Relaxed structures from a DFT study of these cases:
- a 2-atom In cluster on bare monoclinic HfO2(-111)
- a single In adatom on bare monoclinic HfO2(-111)
- a 3-atom In cluster on bare monoclinic HfO2(-111)
- a 4-atom In cluster on bare monoclinic HfO2(-111)
- a 5-atom In cluster on bare monoclinic HfO2(-111)
- a 6-atom In cluster on bare monoclinic HfO2(-111)

They can include metastable forms and reference structures, such as a clean host or a free molecule. Learned potentials proposed many of the starting structures, and made any amorphous part.

A slab (Hf36In2O72), relaxed in rev-vdW-DF2 with the first 36 atoms held:
110
Lattice="11.8704 0 0 -4.9449 11.0328 0 0 0 27.3" pbc="T T F"
O 7.924 3.174 2
O 2.319 6.852 2
O -3.286 10.529 2
O 10.59 0.416 2.448
O 4.985 4.093 2.448
O -0.62 7.771 2.448
O 4.385 0.5 2.553
O -1.22 4.177 2.553
O 5.045 7.855 2.553
O 8.164 0.628 2.949
Hf 9.442 2.306 2.904
O 2.559 4.306 2.949
Hf 3.837 5.984 2.904
O -3.046 7.983 2.949
Hf -1.768 9.662 2.904
O 1.771 1.988 3.136
O 8.036 5.665 3.136
O 2.431 9.343 3.136
Hf 3.79 2.556 3.16
Hf -1.815 6.234 3.16
Hf 4.451 9.911 3.16
Hf 6.25 0.095 3.445
Hf 0.579 0.316 3.425
Hf 0.645 3.772 3.445
Hf 6.844 3.994 3.425
Hf 6.91 7.45 3.445
Hf 1.239 7.671 3.425
O 5.826 2.098 3.943
O 0.221 5.776 3.943
O 6.486 9.454 3.943
O -0.571 2.208 4.154
O 5.695 5.886 4.154
O 0.09 9.564 4.154
O 8.513 3.06 4.492
O 2.908 6.738 4.492
O -2.697 10.416 4.492
O 3.733 2.903 5.145
O -1.871 6.585 5.139
O 4.395 10.255 5.144
O 6.643 0.183 5.51
O 1.039 3.852 5.509
O 7.299 7.543 5.511
O 0.227 0.263 5.75
O 6.489 3.941 5.749
O 0.883 7.622 5.75
Hf 5.485 2.028 6.043
Hf 6.141 9.376 6.046
Hf -0.117 5.7 6.057
O 4.207 0.43 6.197
O -1.397 4.099 6.183
O 4.863 7.783 6.205
Hf -0.282 2.246 6.295
Hf 5.98 5.929 6.3
Hf 0.376 9.604 6.303
Hf 8.536 3.538 6.516
Hf 2.917 7.196 6.52
Hf -2.675 10.892 6.518
O 9.65 1.666 6.612
O 4.043 5.346 6.611
O -1.56 9.027 6.628
Hf 8.373 0.077 6.766
Hf 2.759 3.761 6.777
Hf -2.831 7.422 6.767
O 1.76 1.834 7.081
O 8.016 5.515 7.069
O 2.421 9.185 7.077
O 7.218 1.915 7.31
O 1.609 5.594 7.3
O -3.995 9.28 7.313
O 4.518 2.865 7.677
O -1.124 6.503 7.67
O 5.17 10.22 7.681
O -0.243 2.779 8.316
O 6.013 6.442 8.322
O 0.435 10.152 8.32
O 8.852 3.568 8.639
O 3.237 7.26 8.676
O -2.352 10.926 8.672
O 8.034 0.003 8.875
O 2.426 3.689 8.882
O -3.189 7.365 8.872
Hf 2.089 9.121 9.345
Hf 1.415 1.806 9.393
Hf 7.635 2.012 9.368
Hf 7.672 5.466 9.386
Hf 2.067 5.683 9.434
Hf -3.622 9.371 9.364
O 0.816 7.494 9.475
O 0.212 0.134 9.623
Hf 4.486 3.234 9.65
O 6.504 3.785 9.652
Hf -1.184 6.899 9.676
Hf 5.119 10.592 9.659
Hf -1.181 3.49 9.927
Hf 5.081 7.152 9.947
O 6.362 8.851 9.931
Hf -0.535 10.904 9.91
O 5.739 1.46 9.955
O 0.113 5.187 9.987
O 3.996 5.227 10.193
O 9.484 1.612 10.285
O -1.77 8.935 10.302
O 3.278 1.704 10.371
O -2.357 5.335 10.383
O 3.924 9.064 10.385
O 0.333 2.596 10.839
O 6.617 6.282 10.839
O 0.936 9.819 10.861
In 1.109 6.896 12.053
In -0.825 9.239 12.589

A slab (Hf36In3O72, net moment 1 μB), relaxed in r2SCAN+rVV10 with the first 36 atoms held:
111
Lattice="11.8704 0 0 -4.9449 11.0328 0 0 0 27.3" pbc="T T F"
O 7.924 3.174 2
O 2.319 6.852 2
O -3.286 10.529 2
O 10.59 0.416 2.448
O 4.985 4.093 2.448
O -0.62 7.771 2.448
O 4.385 0.5 2.553
O -1.22 4.177 2.553
O 5.045 7.855 2.553
O 8.164 0.628 2.949
Hf 9.442 2.306 2.904
O 2.559 4.306 2.949
Hf 3.837 5.984 2.904
O -3.046 7.983 2.949
Hf -1.768 9.662 2.904
O 1.771 1.988 3.136
O 8.036 5.665 3.136
O 2.431 9.343 3.136
Hf 3.79 2.556 3.16
Hf -1.815 6.234 3.16
Hf 4.451 9.911 3.16
Hf 6.25 0.095 3.445
Hf 0.579 0.316 3.425
Hf 0.645 3.772 3.445
Hf 6.844 3.994 3.425
Hf 6.91 7.45 3.445
Hf 1.239 7.671 3.425
O 5.826 2.098 3.943
O 0.221 5.776 3.943
O 6.486 9.454 3.943
O -0.571 2.208 4.154
O 5.695 5.886 4.154
O 0.09 9.564 4.154
O 8.513 3.06 4.492
O 2.908 6.738 4.492
O -2.697 10.416 4.492
O 3.74 2.904 5.13
O -1.87 6.563 5.133
O 4.396 10.258 5.133
O 6.641 0.186 5.505
O 1.032 3.857 5.502
O 7.299 7.532 5.497
O 0.228 0.265 5.736
O 6.493 3.942 5.732
O 0.884 7.619 5.731
Hf -0.119 5.698 6.031
Hf 6.14 9.384 6.03
Hf 5.483 2.033 6.056
O 4.214 0.423 6.183
O -1.39 4.106 6.222
O 4.871 7.785 6.176
Hf -0.285 2.248 6.292
Hf 5.973 5.92 6.273
Hf 0.376 9.605 6.273
Hf 8.534 3.515 6.498
Hf 2.932 7.223 6.489
Hf -2.669 10.887 6.49
O 9.642 1.674 6.574
O 4.041 5.359 6.594
O -1.57 9.027 6.573
Hf -2.837 7.438 6.733
Hf 8.367 0.087 6.759
Hf 2.784 3.748 6.753
O 1.77 1.836 7.041
O 2.415 9.202 7.039
O 8.028 5.506 7.05
O 7.233 1.933 7.299
O 1.614 5.6 7.273
O -3.995 9.275 7.277
O 4.477 2.852 7.644
O -1.09 6.572 7.642
O 5.168 10.223 7.645
O -0.246 2.681 8.304
O 6.032 6.465 8.274
O 0.391 10.083 8.284
O 3.216 7.266 8.599
O -2.391 10.924 8.61
O 8.863 3.59 8.656
O 8.017 0.009 8.849
O -3.181 7.359 8.822
O 2.411 3.681 8.861
Hf 1.421 1.743 9.288
Hf 7.682 5.446 9.274
Hf 1.982 5.702 9.314
Hf 2.063 9.159 9.339
Hf -3.606 9.353 9.331
Hf 7.623 2.024 9.4
O 6.418 3.825 9.375
O 0.229 0.086 9.639
Hf -1.142 6.95 9.605
O 0.871 7.482 9.626
Hf 5.132 10.54 9.621
Hf 4.417 3.223 9.682
O 5.705 1.49 9.844
O 0.07 5.164 9.844
Hf 5.028 7.152 9.841
Hf -1.213 3.543 9.89
O 6.379 8.778 9.874
Hf -0.524 10.847 9.879
O 9.583 1.493 10.154
O 3.823 5.354 10.195
O -1.734 8.963 10.215
O 3.245 1.645 10.326
O 3.921 9.008 10.321
O -2.363 5.452 10.351
O 0.346 2.552 10.793
O 6.509 6.137 10.798
O 0.987 9.967 10.776
In 6.128 4.183 12.059
In 11.005 1.609 12.439
In 8.988 3.997 12.452

A slab (Hf36In3O72, net moment 1 μB), relaxed in r2SCAN+rVV10 with the first 36 atoms held:
111
Lattice="11.8704 0 0 -4.9449 11.0328 0 0 0 27.3" pbc="T T F"
O 7.924 3.174 2
O 2.319 6.852 2
O -3.286 10.529 2
O 10.59 0.416 2.448
O 4.985 4.093 2.448
O -0.62 7.771 2.448
O 4.385 0.5 2.553
O -1.22 4.177 2.553
O 5.045 7.855 2.553
O 8.164 0.628 2.949
Hf 9.442 2.306 2.904
O 2.559 4.306 2.949
Hf 3.837 5.984 2.904
O -3.046 7.983 2.949
Hf -1.768 9.662 2.904
O 1.771 1.988 3.136
O 8.036 5.665 3.136
O 2.431 9.343 3.136
Hf 3.79 2.556 3.16
Hf -1.815 6.234 3.16
Hf 4.451 9.911 3.16
Hf 6.25 0.095 3.445
Hf 0.579 0.316 3.425
Hf 0.645 3.772 3.445
Hf 6.844 3.994 3.425
Hf 6.91 7.45 3.445
Hf 1.239 7.671 3.425
O 5.826 2.098 3.943
O 0.221 5.776 3.943
O 6.486 9.454 3.943
O -0.571 2.208 4.154
O 5.695 5.886 4.154
O 0.09 9.564 4.154
O 8.513 3.06 4.492
O 2.908 6.738 4.492
O -2.697 10.416 4.492
O 3.731 2.896 5.135
O -1.866 6.575 5.128
O 4.397 10.245 5.133
O 6.639 0.179 5.498
O 1.033 3.849 5.5
O 7.295 7.538 5.5
O 0.231 0.269 5.729
O 6.492 3.945 5.734
O 0.885 7.618 5.736
Hf 5.481 2.028 6.026
Hf -0.109 5.7 6.038
Hf 6.144 9.379 6.032
O 4.215 0.428 6.192
O -1.388 4.102 6.195
O 4.873 7.785 6.222
Hf -0.289 2.245 6.279
Hf 5.973 5.931 6.297
Hf 0.379 9.597 6.278
Hf 8.538 3.531 6.482
Hf 2.923 7.196 6.515
Hf -2.668 10.893 6.493
O 9.637 1.674 6.571
O 4.036 5.352 6.573
O -1.564 9.03 6.584
Hf 8.371 0.076 6.74
Hf -2.835 7.437 6.731
Hf 2.76 3.774 6.76
O 8.034 5.515 7.039
O 1.757 1.841 7.063
O 2.429 9.187 7.05
O 7.216 1.927 7.277
O 1.612 5.598 7.278
O -3.99 9.285 7.275
O 4.513 2.881 7.634
O -1.116 6.537 7.633
O 5.191 10.262 7.637
O -0.276 2.709 8.303
O 6.017 6.378 8.309
O 0.414 10.092 8.281
O 8.824 3.57 8.605
O -2.383 10.927 8.615
O 3.243 7.246 8.665
O 8.042 0.014 8.825
O -3.181 7.367 8.822
O 2.417 3.679 8.853
Hf 1.443 1.778 9.316
Hf 7.611 2 9.33
Hf 7.679 5.441 9.276
Hf 2.071 9.128 9.339
Hf -3.601 9.367 9.325
Hf 2.021 5.691 9.433
O 0.833 7.478 9.49
Hf 4.487 3.178 9.601
Hf -1.154 6.912 9.595
Hf 5.138 10.608 9.603
O 0.234 0.133 9.661
O 6.518 3.773 9.7
O 5.716 1.443 9.824
O 6.366 8.845 9.84
Hf -1.237 3.474 9.868
O 0.072 5.152 9.881
Hf 5.036 7.221 9.917
Hf -0.524 10.807 9.879
O 4.073 5.19 10.025
O 9.486 1.627 10.228
O -1.74 8.955 10.218
O 3.271 1.652 10.329
O -2.36 5.353 10.28
O 3.947 9.104 10.292
O 0.381 2.646 10.793
O 6.678 6.319 10.801
O 0.982 9.921 10.778
In 3.321 5.847 12.21
In 0.579 4.348 12.439
In 6.339 5.633 12.886

A slab (Hf36In3O72, net moment 1 μB), relaxed in r2SCAN+rVV10 with the first 36 atoms held:
111
Lattice="11.8704 0 0 -4.9449 11.0328 0 0 0 27.3" pbc="T T F"
O 7.924 3.174 2
O 2.319 6.852 2
O -3.286 10.529 2
O 10.59 0.416 2.448
O 4.985 4.093 2.448
O -0.62 7.771 2.448
O 4.385 0.5 2.553
O -1.22 4.177 2.553
O 5.045 7.855 2.553
O 8.164 0.628 2.949
Hf 9.442 2.306 2.904
O 2.559 4.306 2.949
Hf 3.837 5.984 2.904
O -3.046 7.983 2.949
Hf -1.768 9.662 2.904
O 1.771 1.988 3.136
O 8.036 5.665 3.136
O 2.431 9.343 3.136
Hf 3.79 2.556 3.16
Hf -1.815 6.234 3.16
Hf 4.451 9.911 3.16
Hf 6.25 0.095 3.445
Hf 0.579 0.316 3.425
Hf 0.645 3.772 3.445
Hf 6.844 3.994 3.425
Hf 6.91 7.45 3.445
Hf 1.239 7.671 3.425
O 5.826 2.098 3.943
O 0.221 5.776 3.943
O 6.486 9.454 3.943
O -0.571 2.208 4.154
O 5.695 5.886 4.154
O 0.09 9.564 4.154
O 8.513 3.06 4.492
O 2.908 6.738 4.492
O -2.697 10.416 4.492
O 3.732 2.896 5.134
O -1.868 6.571 5.127
O 4.395 10.241 5.133
O 6.638 0.181 5.5
O 1.034 3.848 5.5
O 7.295 7.537 5.499
O 0.228 0.263 5.728
O 6.492 3.943 5.739
O 0.885 7.619 5.735
Hf 5.48 2.03 6.033
Hf -0.11 5.7 6.037
Hf 6.142 9.377 6.033
O 4.216 0.426 6.2
O -1.384 4.101 6.213
O 4.873 7.785 6.226
Hf -0.292 2.239 6.268
Hf 5.978 5.93 6.301
Hf 0.379 9.596 6.279
Hf 8.537 3.527 6.487
Hf 2.924 7.199 6.513
Hf -2.667 10.883 6.486
O 9.633 1.67 6.553
O 4.04 5.353 6.571
O -1.569 9.031 6.572
Hf 8.369 0.075 6.743
Hf -2.836 7.434 6.734
Hf 2.769 3.776 6.76
O 1.755 1.834 7.047
O 8.044 5.509 7.039
O 2.425 9.19 7.047
O 7.215 1.926 7.285
O 1.619 5.6 7.276
O -3.99 9.28 7.28
O 4.504 2.873 7.643
O -1.108 6.56 7.623
O 5.187 10.259 7.64
O -0.288 2.658 8.298
O 6.039 6.388 8.301
O 0.399 10.065 8.292
O 8.828 3.565 8.615
O -2.388 10.939 8.615
O 3.216 7.261 8.662
O 8.03 0.009 8.827
O 2.401 3.659 8.845
O -3.175 7.354 8.828
Hf 1.433 1.747 9.258
Hf 7.606 1.997 9.34
Hf 7.682 5.434 9.287
Hf 2.069 9.119 9.343
Hf -3.605 9.358 9.331
Hf 1.999 5.681 9.417
Hf 4.471 3.184 9.625
Hf -1.153 6.886 9.593
O 0.833 7.465 9.551
Hf 5.131 10.604 9.608
O 0.231 0.12 9.662
O 6.512 3.767 9.698
O 0.047 5.123 9.729
O 5.687 1.44 9.819
O 6.367 8.839 9.845
Hf -1.204 3.473 9.864
O 4.104 5.216 9.912
Hf 5.026 7.213 9.911
Hf -0.525 10.789 9.896
O 9.478 1.612 10.237
O -1.746 8.957 10.222
O -2.351 5.338 10.321
O 3.943 9.097 10.294
O 3.217 1.652 10.383
O 0.39 2.634 10.791
O 6.673 6.31 10.798
O 0.986 9.924 10.786
In 3.325 5.575 12.141
In 1.874 2.668 12.59
In 6.237 5.556 12.837

A slab (Hf36In3O72, net moment 1 μB), relaxed in r2SCAN+rVV10 with the first 36 atoms held:
111
Lattice="11.8704 0 0 -4.9449 11.0328 0 0 0 27.3" pbc="T T F"
O 7.924 3.174 2
O 2.319 6.852 2
O -3.286 10.529 2
O 10.59 0.416 2.448
O 4.985 4.093 2.448
O -0.62 7.771 2.448
O 4.385 0.5 2.553
O -1.22 4.177 2.553
O 5.045 7.855 2.553
O 8.164 0.628 2.949
Hf 9.442 2.306 2.904
O 2.559 4.306 2.949
Hf 3.837 5.984 2.904
O -3.046 7.983 2.949
Hf -1.768 9.662 2.904
O 1.771 1.988 3.136
O 8.036 5.665 3.136
O 2.431 9.343 3.136
Hf 3.79 2.556 3.16
Hf -1.815 6.234 3.16
Hf 4.451 9.911 3.16
Hf 6.25 0.095 3.445
Hf 0.579 0.316 3.425
Hf 0.645 3.772 3.445
Hf 6.844 3.994 3.425
Hf 6.91 7.45 3.445
Hf 1.239 7.671 3.425
O 5.826 2.098 3.943
O 0.221 5.776 3.943
O 6.486 9.454 3.943
O -0.571 2.208 4.154
O 5.695 5.886 4.154
O 0.09 9.564 4.154
O 8.513 3.06 4.492
O 2.908 6.738 4.492
O -2.697 10.416 4.492
O 3.734 2.902 5.136
O -1.871 6.575 5.124
O 4.396 10.241 5.134
O 6.641 0.177 5.5
O 1.033 3.847 5.499
O 7.291 7.535 5.498
O 0.231 0.268 5.731
O 6.495 3.945 5.731
O 0.883 7.62 5.733
Hf 5.478 2.031 6.03
Hf -0.108 5.699 6.038
Hf 6.143 9.379 6.032
O 4.215 0.431 6.186
O -1.388 4.1 6.197
O 4.874 7.783 6.233
Hf -0.284 2.243 6.277
Hf 5.972 5.927 6.288
Hf 0.379 9.597 6.278
Hf 8.542 3.526 6.482
Hf 2.918 7.187 6.514
Hf -2.668 10.902 6.497
O 9.636 1.672 6.568
O 4.042 5.349 6.571
O -1.564 9.035 6.587
Hf 8.37 0.075 6.742
Hf -2.834 7.442 6.723
Hf 2.757 3.773 6.767
O 8.028 5.514 7.044
O 1.765 1.848 7.06
O 2.431 9.178 7.056
O 7.218 1.927 7.28
O 1.616 5.599 7.265
O -3.99 9.283 7.274
O 4.519 2.89 7.643
O -1.135 6.54 7.614
O 5.191 10.262 7.639
O -0.273 2.689 8.293
O 6.016 6.37 8.315
O 0.42 10.12 8.274
O 8.82 3.581 8.611
O -2.382 10.925 8.616
O 3.254 7.207 8.671
O 8.037 0.008 8.826
O -3.183 7.358 8.824
O 2.432 3.702 8.869
Hf 7.615 2.001 9.333
Hf 7.721 5.424 9.265
Hf 2.062 9.133 9.334
Hf -3.595 9.368 9.323
Hf 1.412 1.793 9.354
O 0.819 7.496 9.417
Hf 1.993 5.697 9.457
Hf 4.482 3.187 9.615
Hf -1.152 6.907 9.578
Hf 5.133 10.604 9.606
O 0.233 0.113 9.671
O 6.517 3.786 9.7
O 5.715 1.456 9.836
O 0.052 5.16 9.758
O 6.363 8.823 9.819
Hf -1.186 3.48 9.877
Hf 5.052 7.213 9.88
Hf -0.53 10.819 9.871
O 9.477 1.608 10.22
O 4.036 5.19 10.205
O -1.737 8.959 10.212
O 3.274 1.663 10.331
O -2.355 5.358 10.326
O 3.945 9.079 10.293
O 0.336 2.631 10.78
O 6.67 6.293 10.803
O 0.977 9.92 10.772
In 2.919 6.205 12.302
In 5.935 5.277 12.542
In 4.376 5.989 14.911

A slab (Hf36In3O72, net moment 1 μB), relaxed in r2SCAN+rVV10 with the first 36 atoms held:
111
Lattice="11.8704 0 0 -4.9449 11.0328 0 0 0 27.3" pbc="T T F"
O 7.924 3.174 2
O 2.319 6.852 2
O -3.286 10.529 2
O 10.59 0.416 2.448
O 4.985 4.093 2.448
O -0.62 7.771 2.448
O 4.385 0.5 2.553
O -1.22 4.177 2.553
O 5.045 7.855 2.553
O 8.164 0.628 2.949
Hf 9.442 2.306 2.904
O 2.559 4.306 2.949
Hf 3.837 5.984 2.904
O -3.046 7.983 2.949
Hf -1.768 9.662 2.904
O 1.771 1.988 3.136
O 8.036 5.665 3.136
O 2.431 9.343 3.136
Hf 3.79 2.556 3.16
Hf -1.815 6.234 3.16
Hf 4.451 9.911 3.16
Hf 6.25 0.095 3.445
Hf 0.579 0.316 3.425
Hf 0.645 3.772 3.445
Hf 6.844 3.994 3.425
Hf 6.91 7.45 3.445
Hf 1.239 7.671 3.425
O 5.826 2.098 3.943
O 0.221 5.776 3.943
O 6.486 9.454 3.943
O -0.571 2.208 4.154
O 5.695 5.886 4.154
O 0.09 9.564 4.154
O 8.513 3.06 4.492
O 2.908 6.738 4.492
O -2.697 10.416 4.492
O 3.741 2.909 5.126
O -1.869 6.569 5.129
O 4.398 10.263 5.131
O 6.642 0.186 5.501
O 1.033 3.858 5.499
O 7.3 7.533 5.494
O 0.227 0.266 5.74
O 6.492 3.943 5.734
O 0.884 7.621 5.733
Hf -0.116 5.697 6.029
Hf 6.142 9.383 6.029
Hf 5.485 2.032 6.053
O 4.213 0.426 6.169
O -1.392 4.109 6.206
O 4.87 7.787 6.163
Hf -0.283 2.248 6.288
Hf 5.975 5.919 6.271
Hf 0.379 9.604 6.27
Hf 8.535 3.52 6.496
Hf 2.933 7.23 6.488
Hf -2.666 10.892 6.489
O 9.648 1.674 6.585
O 4.046 5.358 6.598
O -1.564 9.025 6.58
Hf 2.786 3.751 6.749
Hf -2.836 7.441 6.73
Hf 8.369 0.09 6.756
O 1.773 1.836 7.036
O 8.029 5.507 7.047
O 2.419 9.204 7.036
O 7.236 1.933 7.292
O 1.619 5.602 7.269
O -3.99 9.274 7.273
O 4.474 2.84 7.642
O -1.091 6.559 7.644
O 5.165 10.212 7.646
O -0.232 2.713 8.292
O 6.043 6.487 8.266
O 0.405 10.11 8.273
O 3.226 7.272 8.596
O -2.379 10.929 8.606
O 8.871 3.595 8.652
O 8.024 0.018 8.848
O -3.177 7.362 8.819
O 2.418 3.687 8.855
Hf 1.431 1.75 9.282
Hf 7.688 5.448 9.27
Hf 1.991 5.707 9.308
Hf 2.073 9.165 9.335
Hf -3.598 9.356 9.324
Hf 7.628 2.03 9.394
O 6.423 3.831 9.351
O 0.234 0.094 9.6
Hf -1.137 6.955 9.602
O 0.876 7.491 9.597
Hf 5.139 10.546 9.62
Hf 4.424 3.232 9.675
Hf 5.038 7.159 9.835
O 5.714 1.5 9.857
Hf -1.2 3.554 9.88
O 0.084 5.174 9.867
O 6.391 8.786 9.891
Hf -0.514 10.857 9.87
O 9.595 1.504 10.147
O 3.829 5.36 10.192
O -1.726 8.966 10.208
O 3.252 1.654 10.318
O -2.356 5.453 10.347
O 3.927 9.014 10.315
O 0.348 2.541 10.784
O 6.515 6.134 10.791
O 0.994 9.968 10.769
In 6.124 4.188 12.072
In 10.967 1.567 12.39
In 8.992 3.992 12.461

A slab (Hf36In3O72, net moment 1 μB), relaxed in r2SCAN+rVV10 with the first 36 atoms held:
111
Lattice="11.8704 0 0 -4.9449 11.0328 0 0 0 27.3" pbc="T T F"
O 7.924 3.174 2
O 2.319 6.852 2
O -3.286 10.529 2
O 10.59 0.416 2.448
O 4.985 4.093 2.448
O -0.62 7.771 2.448
O 4.385 0.5 2.553
O -1.22 4.177 2.553
O 5.045 7.855 2.553
O 8.164 0.628 2.949
Hf 9.442 2.306 2.904
O 2.559 4.306 2.949
Hf 3.837 5.984 2.904
O -3.046 7.983 2.949
Hf -1.768 9.662 2.904
O 1.771 1.988 3.136
O 8.036 5.665 3.136
O 2.431 9.343 3.136
Hf 3.79 2.556 3.16
Hf -1.815 6.234 3.16
Hf 4.451 9.911 3.16
Hf 6.25 0.095 3.445
Hf 0.579 0.316 3.425
Hf 0.645 3.772 3.445
Hf 6.844 3.994 3.425
Hf 6.91 7.45 3.445
Hf 1.239 7.671 3.425
O 5.826 2.098 3.943
O 0.221 5.776 3.943
O 6.486 9.454 3.943
O -0.571 2.208 4.154
O 5.695 5.886 4.154
O 0.09 9.564 4.154
O 8.513 3.06 4.492
O 2.908 6.738 4.492
O -2.697 10.416 4.492
O 3.735 2.907 5.133
O -1.869 6.581 5.119
O 4.398 10.246 5.131
O 6.642 0.178 5.498
O 1.034 3.847 5.495
O 7.293 7.537 5.496
O 0.231 0.269 5.733
O 6.494 3.946 5.735
O 0.883 7.622 5.734
Hf 5.481 2.03 6.028
Hf -0.106 5.698 6.036
Hf 6.144 9.378 6.03
O 4.214 0.434 6.174
O -1.388 4.103 6.183
O 4.874 7.785 6.221
Hf -0.281 2.242 6.274
Hf 5.973 5.926 6.286
Hf 0.381 9.596 6.276
Hf 8.544 3.532 6.481
Hf 2.92 7.192 6.513
Hf -2.666 10.908 6.497
O 9.641 1.671 6.574
O 4.046 5.348 6.579
O -1.558 9.033 6.593
Hf 8.371 0.077 6.739
Hf -2.833 7.446 6.719
Hf 2.758 3.775 6.763
O 8.03 5.514 7.04
O 1.769 1.849 7.056
O 2.435 9.178 7.051
O 7.222 1.927 7.276
O 1.62 5.599 7.26
O -3.986 9.284 7.269
O 4.518 2.881 7.644
O -1.136 6.529 7.612
O 5.19 10.253 7.641
O -0.261 2.716 8.283
O 6.024 6.39 8.308
O 0.431 10.144 8.266
O 8.829 3.586 8.607
O -2.373 10.929 8.612
O 3.264 7.212 8.668
O 8.04 0.012 8.822
O -3.178 7.364 8.817
O 2.437 3.71 8.865
Hf 1.422 1.798 9.349
Hf 7.622 2.004 9.327
Hf 7.73 5.429 9.259
Hf 2.071 9.135 9.331
Hf -3.587 9.371 9.316
Hf 2.002 5.703 9.449
O 0.823 7.502 9.379
O 0.237 0.122 9.643
Hf 4.489 3.191 9.612
Hf -1.146 6.913 9.572
Hf 5.138 10.611 9.602
O 6.521 3.792 9.669
O 0.064 5.17 9.776
O 6.375 8.832 9.841
O 5.727 1.461 9.859
Hf -1.176 3.489 9.868
Hf 5.063 7.222 9.879
Hf -0.52 10.824 9.865
O 9.486 1.614 10.213
O 4.044 5.19 10.21
O -1.731 8.963 10.206
O 3.279 1.667 10.323
O -2.347 5.364 10.316
O 3.951 9.088 10.288
O 0.342 2.629 10.773
O 6.681 6.285 10.797
O 0.983 9.915 10.766
In 2.918 6.266 12.277
In 5.907 5.271 12.519
In 4.39 6.069 14.88

A slab (Hf36In3O72, net moment 1 μB), relaxed in PBEsol with the first 36 atoms held:
111
Lattice="11.8704 0 0 -4.9449 11.0328 0 0 0 27.3" pbc="T T F"
O 7.924 3.174 2
O 2.319 6.852 2
O -3.286 10.529 2
O 10.59 0.416 2.448
O 4.985 4.093 2.448
O -0.62 7.771 2.448
O 4.385 0.5 2.553
O -1.22 4.177 2.553
O 5.045 7.855 2.553
O 8.164 0.628 2.949
Hf 9.442 2.306 2.904
O 2.559 4.306 2.949
Hf 3.837 5.984 2.904
O -3.046 7.983 2.949
Hf -1.768 9.662 2.904
O 1.771 1.988 3.136
O 8.036 5.665 3.136
O 2.431 9.343 3.136
Hf 3.79 2.556 3.16
Hf -1.815 6.234 3.16
Hf 4.451 9.911 3.16
Hf 6.25 0.095 3.445
Hf 0.579 0.316 3.425
Hf 0.645 3.772 3.445
Hf 6.844 3.994 3.425
Hf 6.91 7.45 3.445
Hf 1.239 7.671 3.425
O 5.826 2.098 3.943
O 0.221 5.776 3.943
O 6.486 9.454 3.943
O -0.571 2.208 4.154
O 5.695 5.886 4.154
O 0.09 9.564 4.154
O 8.513 3.06 4.492
O 2.908 6.738 4.492
O -2.697 10.416 4.492
O 3.739 2.905 5.126
O -1.87 6.566 5.13
O 4.396 10.258 5.131
O 6.639 0.186 5.501
O 1.029 3.858 5.498
O 7.297 7.534 5.494
O 0.229 0.265 5.735
O 6.494 3.941 5.729
O 0.886 7.619 5.729
Hf 5.481 2.027 6.046
Hf -0.121 5.692 6.023
Hf 6.138 9.379 6.024
O 4.21 0.423 6.171
O -1.396 4.106 6.206
O 4.868 7.784 6.167
Hf -0.282 2.249 6.286
Hf 5.977 5.92 6.268
Hf 0.38 9.604 6.266
Hf 8.529 3.517 6.495
Hf 2.928 7.226 6.488
Hf -2.672 10.888 6.489
O 9.647 1.673 6.58
O 4.046 5.358 6.599
O -1.564 9.024 6.581
Hf -2.837 7.441 6.734
Hf 8.368 0.091 6.759
Hf 2.786 3.752 6.75
O 1.767 1.834 7.039
O 2.413 9.203 7.037
O 8.022 5.505 7.051
O 7.235 1.929 7.289
O 1.619 5.598 7.267
O -3.989 9.271 7.27
O 4.474 2.845 7.634
O -1.093 6.559 7.637
O 5.165 10.217 7.64
O -0.239 2.709 8.293
O 6.04 6.482 8.266
O 0.406 10.116 8.269
O 8.868 3.593 8.647
O 3.219 7.271 8.596
O -2.385 10.929 8.607
O 8.022 0.017 8.847
O -3.18 7.357 8.818
O 2.415 3.685 8.851
Hf 1.428 1.745 9.278
O 6.415 3.825 9.336
Hf 7.686 5.44 9.27
Hf 1.99 5.706 9.305
Hf 2.07 9.161 9.329
Hf -3.599 9.353 9.32
Hf 7.625 2.031 9.389
O 0.232 0.089 9.607
Hf -1.141 6.951 9.595
O 0.872 7.487 9.592
Hf 5.136 10.544 9.615
Hf 4.419 3.229 9.665
Hf 5.037 7.156 9.83
O 5.712 1.5 9.864
Hf -1.202 3.551 9.879
O 0.082 5.173 9.87
O 6.388 8.787 9.893
Hf -0.514 10.854 9.864
O 9.582 1.502 10.155
O 3.826 5.355 10.193
O -1.728 8.962 10.201
O 3.252 1.653 10.311
O -2.353 5.45 10.345
O 3.927 9.012 10.305
O 0.347 2.539 10.78
O 6.511 6.136 10.787
O 0.986 9.957 10.764
In 6.114 4.183 12.056
In 10.955 1.566 12.387
In 8.974 3.97 12.445
